Relaxed structures from a DFT study of Pt(MeCp)Me3 adsorbed on TiN(111), with a full layer of NH in the places of the next N

They can include metastable forms and reference structures, such as a clean host or a free molecule. Learned potentials proposed many of the starting structures, and made any amorphous part.

A slab (C9H28N48O12PtTi48), relaxed in r2SCAN+rVV10 with the first 48 atoms held:
146
Lattice="10.3475 0 0 -5.1737 8.9612 0 0 0 31" pbc="T T F"
O 1.725 0 5
O 6.898 0 5
O -0.862 1.494 5
O 4.311 1.494 5
O 1.725 2.987 5
O 6.898 2.987 5
O -0.862 4.481 5
O 4.311 4.481 5
O -3.449 5.974 5
O 1.725 5.974 5
O -0.862 7.468 5
O 4.311 7.468 5
Ti 3.449 0 5.95
Ti 8.623 0 5.95
Ti 0.862 1.494 5.95
Ti 6.036 1.494 5.95
Ti -1.725 2.987 5.95
Ti 3.449 2.987 5.95
Ti 0.862 4.481 5.95
Ti 6.036 4.481 5.95
Ti -1.725 5.974 5.95
Ti 3.449 5.974 5.95
Ti -4.311 7.468 5.95
Ti 0.862 7.468 5.95
N 0 0 7.17
N 5.174 0 7.17
N 2.587 1.494 7.17
N 7.761 1.494 7.17
N 0 2.987 7.17
N 5.174 2.987 7.17
N -2.587 4.481 7.17
N 2.587 4.481 7.17
N 0 5.974 7.17
N 5.174 5.974 7.17
N -2.587 7.468 7.17
N 2.587 7.468 7.17
Ti 1.725 0 8.389
Ti 6.898 0 8.389
Ti -0.862 1.494 8.389
Ti 4.311 1.494 8.389
Ti 1.725 2.987 8.389
Ti 6.898 2.987 8.389
Ti -0.862 4.481 8.389
Ti 4.311 4.481 8.389
Ti -3.449 5.974 8.389
Ti 1.725 5.974 8.389
Ti -0.862 7.468 8.389
Ti 4.311 7.468 8.389
N 3.449 0 9.61
N 8.623 0.001 9.611
N 0.861 1.494 9.61
N 6.037 1.495 9.612
N -1.725 2.988 9.613
N 3.45 2.988 9.61
N 0.861 4.48 9.61
N 6.037 4.481 9.613
N -1.725 5.973 9.612
N 3.45 5.974 9.61
N -4.311 7.467 9.61
N 0.862 7.468 9.609
Ti 0.001 0.001 10.833
Ti 5.173 -0.001 10.831
Ti 2.587 1.494 10.829
Ti 7.761 1.495 10.841
Ti 0.002 2.988 10.837
Ti 5.174 2.988 10.839
Ti 2.588 4.482 10.83
Ti 7.76 4.48 10.846
Ti 0.002 5.976 10.834
Ti 5.173 5.977 10.836
Ti -2.587 7.47 10.834
Ti 2.587 7.466 10.83
N 1.725 0.001 12.049
N 6.897 0 12.048
N 4.311 1.494 12.048
N 1.724 2.988 12.048
N 1.725 5.975 12.049
N -0.862 7.469 12.049
N 4.312 7.467 12.049
N -0.862 1.496 12.054
N 6.899 2.988 12.063
N -0.863 4.48 12.055
N 4.312 4.482 12.052
N 6.897 5.974 12.055
Ti 3.453 0.011 13.28
Ti 0.862 1.491 13.282
Ti 6.037 1.502 13.289
Ti -1.722 2.989 13.307
Ti 3.437 2.994 13.272
Ti 0.858 4.491 13.28
Ti 6.038 4.482 13.302
Ti -1.718 5.985 13.284
Ti 3.448 5.974 13.281
Ti -4.303 7.464 13.284
Ti 0.867 7.481 13.28
Ti 3.46 8.956 13.273
N -2.583 7.474 14.348
N 5.175 0.005 14.359
N 2.586 1.497 14.355
N 7.761 1.486 14.35
N 0.003 2.987 14.358
N 5.164 2.987 14.355
N -2.582 4.487 14.361
N 2.583 4.481 14.357
N 0.002 5.982 14.351
N 5.173 5.975 14.362
N 2.588 7.471 14.356
N -5.173 8.959 14.356
H 7.777 1.336 15.351
H 2.58 1.479 15.37
H 0.079 2.993 15.37
H 5.021 2.955 15.358
H -2.553 4.529 15.375
H 2.554 4.474 15.371
H 0.012 6.006 15.365
H 5.135 5.984 15.376
H 2.576 7.444 15.37
H -2.574 7.483 15.362
H 5.19 8.92 15.37
H -0.014 8.955 15.374
H 6.803 2.825 16.314
H -0.583 4.513 16.679
H -3.386 6.147 16.763
H -0.986 1.751 16.855
C 6.821 2.853 17.394
H -1.937 6.898 17.471
H 8.577 0.339 17.557
C -2.844 6.332 17.694
C 8.919 1.357 17.773
C -0.52 4.705 17.753
H 5.038 4.106 17.904
H -0.101 5.7 17.915
C 7.78 2.201 18.235
C 5.878 3.514 18.24
H 0.134 3.966 18.222
H -3.469 6.918 18.371
H -0.649 1.291 18.534
Pt -2.404 4.515 18.558
C 7.437 2.486 19.584
C 6.253 3.298 19.588
H -1.237 6.587 19.75
C -1.656 5.648 20.11
H 7.968 2.131 20.454
H 5.74 3.669 20.461
H -0.877 5.085 20.627
H -2.468 5.869 20.806

A slab (C9H28N48O12PtTi48), relaxed in r2SCAN+rVV10 with the first 48 atoms held:
146
Lattice="10.3475 0 0 -5.1737 8.9612 0 0 0 31" pbc="T T F"
O 1.725 0 5
O 6.898 0 5
O -0.862 1.494 5
O 4.311 1.494 5
O 1.725 2.987 5
O 6.898 2.987 5
O -0.862 4.481 5
O 4.311 4.481 5
O -3.449 5.974 5
O 1.725 5.974 5
O -0.862 7.468 5
O 4.311 7.468 5
Ti 3.449 0 5.95
Ti 8.623 0 5.95
Ti 0.862 1.494 5.95
Ti 6.036 1.494 5.95
Ti -1.725 2.987 5.95
Ti 3.449 2.987 5.95
Ti 0.862 4.481 5.95
Ti 6.036 4.481 5.95
Ti -1.725 5.974 5.95
Ti 3.449 5.974 5.95
Ti -4.311 7.468 5.95
Ti 0.862 7.468 5.95
N 0 0 7.17
N 5.174 0 7.17
N 2.587 1.494 7.17
N 7.761 1.494 7.17
N 0 2.987 7.17
N 5.174 2.987 7.17
N -2.587 4.481 7.17
N 2.587 4.481 7.17
N 0 5.974 7.17
N 5.174 5.974 7.17
N -2.587 7.468 7.17
N 2.587 7.468 7.17
Ti 1.725 0 8.389
Ti 6.898 0 8.389
Ti -0.862 1.494 8.389
Ti 4.311 1.494 8.389
Ti 1.725 2.987 8.389
Ti 6.898 2.987 8.389
Ti -0.862 4.481 8.389
Ti 4.311 4.481 8.389
Ti -3.449 5.974 8.389
Ti 1.725 5.974 8.389
Ti -0.862 7.468 8.389
Ti 4.311 7.468 8.389
N 3.45 0.001 9.61
N 8.622 -0.001 9.611
N 0.863 1.495 9.611
N 6.036 1.493 9.611
N -1.724 2.987 9.61
N 3.449 2.988 9.611
N 0.863 4.481 9.612
N 6.035 4.481 9.609
N -1.724 5.975 9.61
N 3.448 5.974 9.612
N -4.312 7.468 9.609
N 0.863 7.467 9.612
Ti 0.002 0.001 10.834
Ti 5.174 0.002 10.836
Ti 2.589 1.494 10.832
Ti 7.762 1.494 10.835
Ti -0.001 2.987 10.835
Ti 5.174 2.989 10.833
Ti -2.587 4.48 10.829
Ti 2.585 4.481 10.84
Ti 0.001 5.974 10.838
Ti 5.178 5.975 10.834
Ti -2.587 7.47 10.829
Ti 2.585 7.469 10.843
N 1.725 0.001 12.049
N 6.899 2.987 12.049
N -0.862 4.479 12.049
N -3.45 5.975 12.046
N -0.862 1.495 12.051
N 4.312 1.493 12.051
N 1.724 2.989 12.053
N 4.312 4.48 12.05
N 1.722 5.974 12.06
N -0.862 7.469 12.05
N 4.313 7.469 12.051
N 1.724 8.96 12.056
Ti 8.629 0.011 13.287
Ti 0.867 1.505 13.279
Ti 6.042 1.489 13.281
Ti -1.722 2.998 13.283
Ti 3.458 2.983 13.284
Ti 0.866 4.489 13.298
Ti 6.035 4.48 13.281
Ti -1.736 5.978 13.267
Ti 3.455 5.975 13.285
Ti -4.316 7.475 13.283
Ti 0.865 7.468 13.302
Ti -1.726 8.96 13.284
N 5.174 5.976 14.35
N 0.002 0.006 14.353
N 2.588 1.493 14.357
N 7.762 1.497 14.358
N 0 2.99 14.36
N 5.176 2.984 14.353
N -2.589 4.484 14.355
N 2.592 4.478 14.357
N -0.009 5.974 14.355
N -2.59 7.467 14.355
N 2.593 7.47 14.355
N -0.002 8.96 14.359
H 0.038 0.03 15.366
H 5.142 0.001 15.372
H 2.583 1.475 15.371
H 7.772 1.52 15.373
H -0.021 2.977 15.375
H 5.215 2.95 15.367
H 2.637 4.428 15.368
H 7.734 4.476 15.37
H -0.183 5.956 15.354
H 5.2 5.952 15.363
H -2.617 7.451 15.37
H 2.668 7.453 15.365
H 1.502 5.979 16.336
H 4.47 7.59 16.632
H 4.48 4.346 16.703
H 1.827 8.691 16.895
C 1.568 5.949 17.414
H 5.889 5.104 17.474
C 4.907 4.663 17.656
C 4.74 7.503 17.686
H 5.811 7.307 17.763
H 0.321 8.766 17.807
H 1.722 3.761 17.855
C 1.383 8.506 17.876
C 1.666 4.776 18.223
H 4.514 8.441 18.203
H 5.026 3.798 18.313
C 1.537 7.082 18.29
Pt 3.608 6.004 18.527
H 7.015 0.222 18.597
C 1.716 5.168 19.583
C 1.642 6.601 19.622
H 6.011 5.958 19.669
C 4.996 6.071 20.05
H 1.786 4.51 20.435
H 1.644 7.213 20.512
H 4.916 7.028 20.568
H 4.789 5.259 20.75

A slab (C9H28N48O12PtTi48), relaxed in r2SCAN+rVV10 with the first 48 atoms held:
146
Lattice="10.3475 0 0 -5.1737 8.9612 0 0 0 31" pbc="T T F"
O 1.725 0 5
O 6.898 0 5
O -0.862 1.494 5
O 4.311 1.494 5
O 1.725 2.987 5
O 6.898 2.987 5
O -0.862 4.481 5
O 4.311 4.481 5
O -3.449 5.974 5
O 1.725 5.974 5
O -0.862 7.468 5
O 4.311 7.468 5
Ti 3.449 0 5.95
Ti 8.623 0 5.95
Ti 0.862 1.494 5.95
Ti 6.036 1.494 5.95
Ti -1.725 2.987 5.95
Ti 3.449 2.987 5.95
Ti 0.862 4.481 5.95
Ti 6.036 4.481 5.95
Ti -1.725 5.974 5.95
Ti 3.449 5.974 5.95
Ti -4.311 7.468 5.95
Ti 0.862 7.468 5.95
N 0 0 7.17
N 5.174 0 7.17
N 2.587 1.494 7.17
N 7.761 1.494 7.17
N 0 2.987 7.17
N 5.174 2.987 7.17
N -2.587 4.481 7.17
N 2.587 4.481 7.17
N 0 5.974 7.17
N 5.174 5.974 7.17
N -2.587 7.468 7.17
N 2.587 7.468 7.17
Ti 1.725 0 8.389
Ti 6.898 0 8.389
Ti -0.862 1.494 8.389
Ti 4.311 1.494 8.389
Ti 1.725 2.987 8.389
Ti 6.898 2.987 8.389
Ti -0.862 4.481 8.389
Ti 4.311 4.481 8.389
Ti -3.449 5.974 8.389
Ti 1.725 5.974 8.389
Ti -0.862 7.468 8.389
Ti 4.311 7.468 8.389
N 3.449 0 9.61
N 8.623 0.002 9.612
N 0.862 1.494 9.611
N 6.037 1.494 9.612
N -1.725 2.987 9.613
N 3.45 2.987 9.61
N 0.862 4.48 9.61
N 6.037 4.48 9.611
N -1.725 5.974 9.611
N 3.45 5.974 9.61
N -4.312 7.468 9.61
N 0.863 7.468 9.61
Ti 0 0.002 10.837
Ti 5.173 -0.001 10.833
Ti 2.588 1.494 10.832
Ti 7.762 1.496 10.843
Ti 0 2.988 10.838
Ti 5.175 2.988 10.837
Ti -2.587 4.481 10.84
Ti 2.589 4.481 10.83
Ti 0.001 5.974 10.832
Ti 5.174 5.976 10.833
Ti -2.589 7.47 10.832
Ti 2.587 7.468 10.833
N 4.312 1.493 12.05
N 1.726 2.987 12.048
N 4.312 4.481 12.05
N 1.725 5.974 12.047
N -0.862 7.468 12.047
N 1.725 0 12.05
N 6.898 0 12.051
N -0.863 1.495 12.058
N 6.9 2.988 12.059
N -0.863 4.479 12.054
N -3.451 5.975 12.05
N 4.312 7.468 12.051
Ti 3.45 0.006 13.28
Ti 8.627 0 13.29
Ti 0.863 1.493 13.282
Ti 6.036 1.498 13.289
Ti -1.721 2.99 13.306
Ti 3.442 2.99 13.279
Ti 0.864 4.49 13.278
Ti 6.036 4.48 13.288
Ti -1.716 5.982 13.275
Ti 3.452 5.974 13.279
Ti -4.306 7.465 13.286
Ti 0.868 7.476 13.282
N 2.587 7.463 14.349
N 2.586 1.495 14.357
N 7.758 1.489 14.362
N 0.006 2.989 14.359
N 5.169 2.988 14.354
N -2.585 4.487 14.354
N 2.585 4.481 14.355
N 0.002 5.978 14.353
N 5.175 5.972 14.359
N -2.584 7.467 14.356
N -5.172 8.958 14.358
N -0.001 8.959 14.352
H 7.718 1.441 15.376
H 2.603 1.479 15.372
H 0.119 2.993 15.366
H 5.097 2.966 15.365
H 2.582 4.48 15.37
H -2.61 4.596 15.36
H 0.002 5.968 15.368
H 5.141 5.987 15.373
H 2.571 7.44 15.363
H -2.577 7.474 15.371
H -5.16 8.943 15.373
H -0.02 8.917 15.365
H -1.641 3.129 16.417
H 5.671 1.461 16.7
H 3.323 8.786 16.832
H 6.131 4.219 16.864
H 1.808 8.068 17.424
C -1.704 3.095 17.496
H 6.906 5.622 17.591
C 2.718 8.594 17.721
C 5.585 1.284 17.774
C 6.546 4.609 17.797
H 5.139 0.302 17.941
H 0.047 1.825 18.072
H 4.941 2.045 18.223
C 7.659 3.753 18.3
C -0.801 2.421 18.376
H 3.279 7.967 18.417
H 5.742 4.683 18.529
Pt 7.458 1.44 18.61
C -1.227 2.639 19.708
C 7.945 3.461 19.66
H 1.067 8.326 19.744
C 6.673 0.288 20.13
H 7.384 3.82 20.51
H 5.898 0.854 20.65
H -0.753 2.259 20.599
H 7.473 0.038 20.829

A slab (C9H28N48O12PtTi48), relaxed in r2SCAN+rVV10 with the first 48 atoms held:
146
Lattice="10.3475 0 0 -5.1737 8.9612 0 0 0 31" pbc="T T F"
O 1.725 0 5
O 6.898 0 5
O -0.862 1.494 5
O 4.311 1.494 5
O 1.725 2.987 5
O 6.898 2.987 5
O -0.862 4.481 5
O 4.311 4.481 5
O -3.449 5.974 5
O 1.725 5.974 5
O -0.862 7.468 5
O 4.311 7.468 5
Ti 3.449 0 5.95
Ti 8.623 0 5.95
Ti 0.862 1.494 5.95
Ti 6.036 1.494 5.95
Ti -1.725 2.987 5.95
Ti 3.449 2.987 5.95
Ti 0.862 4.481 5.95
Ti 6.036 4.481 5.95
Ti -1.725 5.974 5.95
Ti 3.449 5.974 5.95
Ti -4.311 7.468 5.95
Ti 0.862 7.468 5.95
N 0 0 7.17
N 5.174 0 7.17
N 2.587 1.494 7.17
N 7.761 1.494 7.17
N 0 2.987 7.17
N 5.174 2.987 7.17
N -2.587 4.481 7.17
N 2.587 4.481 7.17
N 0 5.974 7.17
N 5.174 5.974 7.17
N -2.587 7.468 7.17
N 2.587 7.468 7.17
Ti 1.725 0 8.389
Ti 6.898 0 8.389
Ti -0.862 1.494 8.389
Ti 4.311 1.494 8.389
Ti 1.725 2.987 8.389
Ti 6.898 2.987 8.389
Ti -0.862 4.481 8.389
Ti 4.311 4.481 8.389
Ti -3.449 5.974 8.389
Ti 1.725 5.974 8.389
Ti -0.862 7.468 8.389
Ti 4.311 7.468 8.389
N 3.449 -0.001 9.611
N 8.624 0 9.611
N 0.862 1.493 9.611
N 6.037 1.494 9.61
N -1.724 2.988 9.611
N 3.449 2.987 9.609
N 0.862 4.481 9.61
N 6.037 4.481 9.611
N -1.725 5.975 9.612
N 3.45 5.974 9.61
N -4.311 7.468 9.612
N 0.862 7.468 9.61
Ti 0 0.001 10.837
Ti 5.176 0 10.833
Ti 2.587 1.496 10.834
Ti 7.762 1.495 10.833
Ti 0 2.988 10.835
Ti 5.173 2.986 10.831
Ti -2.587 4.483 10.84
Ti 2.587 4.48 10.83
Ti 0.001 5.976 10.835
Ti 5.175 5.976 10.837
Ti -2.587 7.467 10.841
Ti 2.59 7.468 10.833
N 6.9 0 12.048
N 4.312 1.495 12.049
N 6.9 2.987 12.049
N 4.311 4.479 12.047
N 1.725 5.974 12.047
N 1.723 0 12.053
N -0.862 1.494 12.053
N 1.725 2.987 12.05
N -0.863 4.483 12.053
N -3.448 5.976 12.058
N -0.862 7.467 12.053
N 4.312 7.468 12.054
Ti 3.456 0.009 13.278
Ti 8.623 0.001 13.285
Ti 0.867 1.494 13.288
Ti 6.041 1.503 13.279
Ti -1.718 2.987 13.287
Ti 3.452 2.993 13.286
Ti 0.865 4.482 13.277
Ti 6.041 4.483 13.279
Ti -1.721 5.978 13.3
Ti 3.444 5.978 13.277
Ti 0.861 7.474 13.281
Ti 6.035 7.465 13.296
N 5.179 0.004 14.348
N 2.59 1.494 14.353
N 7.761 1.494 14.357
N 0.002 2.989 14.354
N 5.175 2.99 14.356
N -2.586 4.478 14.357
N 2.587 4.482 14.357
N 0.004 5.975 14.358
N 5.168 5.968 14.354
N -2.584 7.474 14.357
N 2.584 7.467 14.356
N -5.172 8.96 14.362
H 5.22 0.019 15.361
H 10.327 0.003 15.376
H 2.583 1.493 15.367
H 7.752 1.488 15.372
H 0.01 3.004 15.368
H 5.164 2.961 15.371
H 7.741 4.45 15.371
H 2.57 4.46 15.371
H 5.078 5.844 15.356
H 0.058 5.955 15.371
H 2.576 7.449 15.37
H -2.579 7.571 15.365
H 6.051 7.138 16.487
H 3.756 0.069 16.712
H 0.715 1.523 16.715
H -1.692 6.306 16.755
H 1.954 2.554 17.458
H 3.908 1.619 17.565
C 6.154 7.222 17.559
C 3.742 0.548 17.693
C 1.176 1.815 17.661
C -1.878 6.056 17.801
H -2.017 4.972 17.856
H 4.249 8.221 18.185
H 4.539 0.138 18.317
H 0.424 2.268 18.311
C -3.083 6.757 18.33
H -0.987 6.301 18.381
C 5.195 7.78 18.463
Pt 1.931 0.129 18.573
H 2.981 2.349 19.593
C -3.35 7.053 19.695
C 5.709 7.678 19.778
C 2.546 1.451 20.031
H -2.703 6.816 20.526
H 1.685 1.735 20.638
H 3.292 0.965 20.661
H 5.22 8.01 20.68

A slab (C9H28N48O12PtTi48), relaxed in rev-vdW-DF2 with the first 48 atoms held:
146
Lattice="10.362 0 0 -5.181 8.9737 0 0 0 31.0434" pbc="T T F"
O 1.727 0 5.007
O 6.908 0 5.007
O -0.863 1.496 5.007
O 4.317 1.496 5.007
O 1.727 2.991 5.007
O 6.908 2.991 5.007
O -0.863 4.487 5.007
O 4.317 4.487 5.007
O -3.454 5.982 5.007
O 1.727 5.982 5.007
O -0.863 7.479 5.007
O 4.317 7.479 5.007
Ti 3.454 0 5.958
Ti 8.635 0 5.958
Ti 0.863 1.496 5.958
Ti 6.045 1.496 5.958
Ti -1.727 2.991 5.958
Ti 3.454 2.991 5.958
Ti 0.863 4.487 5.958
Ti 6.045 4.487 5.958
Ti -1.727 5.982 5.958
Ti 3.454 5.982 5.958
Ti -4.317 7.479 5.958
Ti 0.863 7.479 5.958
N 0 0 7.18
N 5.181 0 7.18
N 2.591 1.496 7.18
N 7.772 1.496 7.18
N 0 2.991 7.18
N 5.181 2.991 7.18
N -2.591 4.487 7.18
N 2.591 4.487 7.18
N 0 5.982 7.18
N 5.181 5.982 7.18
N -2.591 7.479 7.18
N 2.591 7.479 7.18
Ti 1.727 0 8.401
Ti 6.908 0 8.401
Ti -0.863 1.496 8.401
Ti 4.317 1.496 8.401
Ti 1.727 2.991 8.401
Ti 6.908 2.991 8.401
Ti -0.863 4.487 8.401
Ti 4.317 4.487 8.401
Ti -3.454 5.982 8.401
Ti 1.727 5.982 8.401
Ti -0.863 7.479 8.401
Ti 4.317 7.479 8.401
N 3.454 0.001 9.623
N 8.635 0.002 9.624
N 0.863 1.496 9.623
N 6.045 1.498 9.625
N -1.727 2.992 9.626
N 3.455 2.992 9.623
N 0.863 4.487 9.623
N 6.045 4.487 9.625
N -1.727 5.982 9.625
N 3.455 5.983 9.623
N -4.317 7.478 9.623
N 0.864 7.479 9.623
Ti 0.001 0.002 10.849
Ti 5.181 0.001 10.847
Ti 2.591 1.498 10.846
Ti 2.592 4.489 10.846
Ti 0.002 5.985 10.849
Ti -2.591 7.481 10.849
Ti 2.591 7.478 10.847
Ti 7.772 1.498 10.857
Ti 0.002 2.992 10.853
Ti 5.182 2.993 10.854
Ti -2.591 4.487 10.86
Ti 5.18 5.986 10.851
N 1.727 0.002 12.065
N 6.907 0.001 12.065
N -0.863 1.498 12.07
N 4.318 1.496 12.064
N 1.726 2.992 12.064
N 6.909 2.993 12.079
N -0.864 4.487 12.07
N 4.318 4.489 12.068
N -3.455 5.983 12.07
N 1.728 5.984 12.065
N -0.862 7.48 12.064
N 4.319 7.478 12.065
Ti 3.458 0.01 13.294
Ti 0.863 1.493 13.298
Ti 6.045 1.504 13.304
Ti -1.724 2.993 13.321
Ti 3.442 2.998 13.288
Ti 0.86 4.496 13.294
Ti 6.046 4.488 13.316
Ti -1.72 5.992 13.297
Ti 3.452 5.983 13.296
Ti -4.31 7.475 13.299
Ti 0.868 7.49 13.296
Ti 3.464 8.968 13.29
N 5.182 0.005 14.385
N 2.59 1.499 14.382
N 7.773 1.49 14.378
N 0.002 2.993 14.385
N 5.173 2.992 14.381
N -2.586 4.494 14.387
N 2.587 4.488 14.382
N 0.002 5.99 14.375
N 5.181 5.983 14.386
N -2.586 7.484 14.373
N 2.592 7.481 14.382
N -5.179 8.971 14.382
H 7.786 1.359 15.391
H 2.586 1.483 15.406
H 0.071 3.001 15.406
H 5.045 2.963 15.395
H -2.564 4.542 15.409
H 2.562 4.483 15.406
H 0.011 6.005 15.399
H 5.143 5.994 15.41
H -2.576 7.496 15.396
H 2.582 7.46 15.407
H 5.197 8.937 15.406
H -0.012 8.968 15.409
H 6.815 2.851 16.434
H -0.609 4.544 16.815
H -3.487 6.238 16.833
H -0.984 1.829 16.972
C 6.83 2.905 17.521
H -2.139 7.096 17.647
H 8.679 0.427 17.803
C -3.013 6.446 17.804
C 8.981 1.48 17.937
C -0.592 4.906 17.854
H -0.281 5.961 17.864
H 4.987 4.101 18.001
C 7.814 2.304 18.38
C 5.856 3.548 18.354
H 0.13 4.317 18.441
H -3.728 6.964 18.46
H -0.568 1.502 18.676
Pt -2.478 4.64 18.666
C 7.452 2.602 19.727
C 6.234 3.369 19.713
H -1.284 6.732 19.836
C -1.763 5.821 20.216
H 7.996 2.281 20.613
H 5.699 3.736 20.584
H -1.029 5.245 20.797
H -2.605 6.102 20.864

A slab (C9H28N48O12PtTi48), relaxed in vdW-DF2 with the first 48 atoms held:
146
Lattice="10.6041 0 0 -5.3021 9.1834 0 0 0 31.7688" pbc="T T F"
O 1.768 0 5.124
O 7.069 0 5.124
O -0.883 1.531 5.124
O 4.418 1.531 5.124
O 1.768 3.061 5.124
O 7.069 3.061 5.124
O -0.883 4.592 5.124
O 4.418 4.592 5.124
O -3.535 6.122 5.124
O 1.768 6.122 5.124
O -0.883 7.653 5.124
O 4.418 7.653 5.124
Ti 3.534 0 6.098
Ti 8.837 0 6.098
Ti 0.883 1.531 6.098
Ti 6.186 1.531 6.098
Ti -1.768 3.061 6.098
Ti 3.534 3.061 6.098
Ti 0.883 4.592 6.098
Ti 6.186 4.592 6.098
Ti -1.768 6.122 6.098
Ti 3.534 6.122 6.098
Ti -4.418 7.653 6.098
Ti 0.883 7.653 6.098
N 0 0 7.348
N 5.302 0 7.348
N 2.651 1.531 7.348
N 7.953 1.531 7.348
N 0 3.061 7.348
N 5.302 3.061 7.348
N -2.651 4.592 7.348
N 2.651 4.592 7.348
N 0 6.122 7.348
N 5.302 6.122 7.348
N -2.651 7.653 7.348
N 2.651 7.653 7.348
Ti 1.768 0 8.597
Ti 7.069 0 8.597
Ti -0.883 1.531 8.597
Ti 4.418 1.531 8.597
Ti 1.768 3.061 8.597
Ti 7.069 3.061 8.597
Ti -0.883 4.592 8.597
Ti 4.418 4.592 8.597
Ti -3.535 6.122 8.597
Ti 1.768 6.122 8.597
Ti -0.883 7.653 8.597
Ti 4.418 7.653 8.597
N 3.535 0 9.847
N 8.837 0.001 9.847
N 0.883 1.531 9.847
N 6.186 1.532 9.848
N -1.768 3.062 9.849
N 3.535 3.062 9.847
N 0.883 4.592 9.847
N 6.187 4.592 9.849
N -1.768 6.122 9.848
N 3.535 6.123 9.847
N -4.418 7.652 9.847
N 0.884 7.654 9.847
Ti 0.001 0.002 11.101
Ti 5.302 0 11.1
Ti 2.652 1.532 11.099
Ti 7.954 1.532 11.107
Ti 0.003 3.062 11.105
Ti 5.302 3.062 11.105
Ti -2.651 4.592 11.111
Ti 2.653 4.593 11.099
Ti 0.002 6.124 11.102
Ti 5.301 6.125 11.104
Ti -2.651 7.655 11.103
Ti 2.651 7.652 11.099
N 1.768 0.001 12.345
N 7.068 -0.001 12.343
N -0.883 1.531 12.347
N 4.418 1.53 12.344
N 1.768 3.062 12.344
N -0.884 4.591 12.348
N 4.418 4.593 12.346
N -3.535 6.122 12.348
N 1.768 6.123 12.344
N -0.883 7.654 12.345
N 4.419 7.652 12.344
N 7.069 3.061 12.353
Ti 3.538 0.008 13.612
Ti 0.884 1.527 13.615
Ti 6.186 1.539 13.617
Ti -1.764 3.062 13.628
Ti 3.525 3.067 13.606
Ti 0.881 4.599 13.609
Ti 6.187 4.593 13.625
Ti -1.761 6.13 13.616
Ti 3.533 6.122 13.613
Ti -4.412 7.649 13.614
Ti 0.888 7.664 13.613
Ti 3.543 9.179 13.605
N 5.303 0.003 14.698
N 2.65 1.532 14.695
N 7.955 1.524 14.688
N 0.002 3.061 14.696
N 5.296 3.062 14.694
N -2.648 4.594 14.698
N 2.648 4.592 14.696
N 0.002 6.128 14.69
N 5.301 6.122 14.699
N -2.648 7.656 14.69
N 2.652 7.654 14.695
N -5.301 9.18 14.695
H 7.964 1.438 15.7
H 2.65 1.524 15.715
H 0.049 3.068 15.714
H 5.215 3.051 15.71
H -2.64 4.609 15.717
H 2.634 4.589 15.716
H 0.015 6.139 15.708
H 5.277 6.13 15.718
H 2.647 7.644 15.715
H -2.646 7.665 15.709
H -0.006 9.181 15.718
H 5.311 9.157 15.715
H 6.939 2.788 16.952
H -0.594 4.643 17.228
H -0.988 1.863 17.316
H -3.572 6.244 17.259
C 7.029 2.825 18.026
H -2.275 7.184 18.046
H 8.976 0.415 18.09
H -0.284 6.076 18.245
C -3.111 6.503 18.213
C 9.261 1.459 18.267
C -0.554 5.02 18.251
H 5.165 3.908 18.654
C 8.089 2.243 18.803
H 0.181 4.458 18.831
C 6.078 3.404 18.934
H -3.844 6.977 18.868
H -0.51 1.46 18.974
Pt -2.455 4.708 19.125
C 7.804 2.502 20.178
C 6.555 3.213 20.259
H -1.293 6.843 20.314
C -1.772 5.946 20.704
H 8.407 2.18 21.014
H 6.063 3.529 21.165
H -1.058 5.378 21.301
H -2.631 6.225 21.314
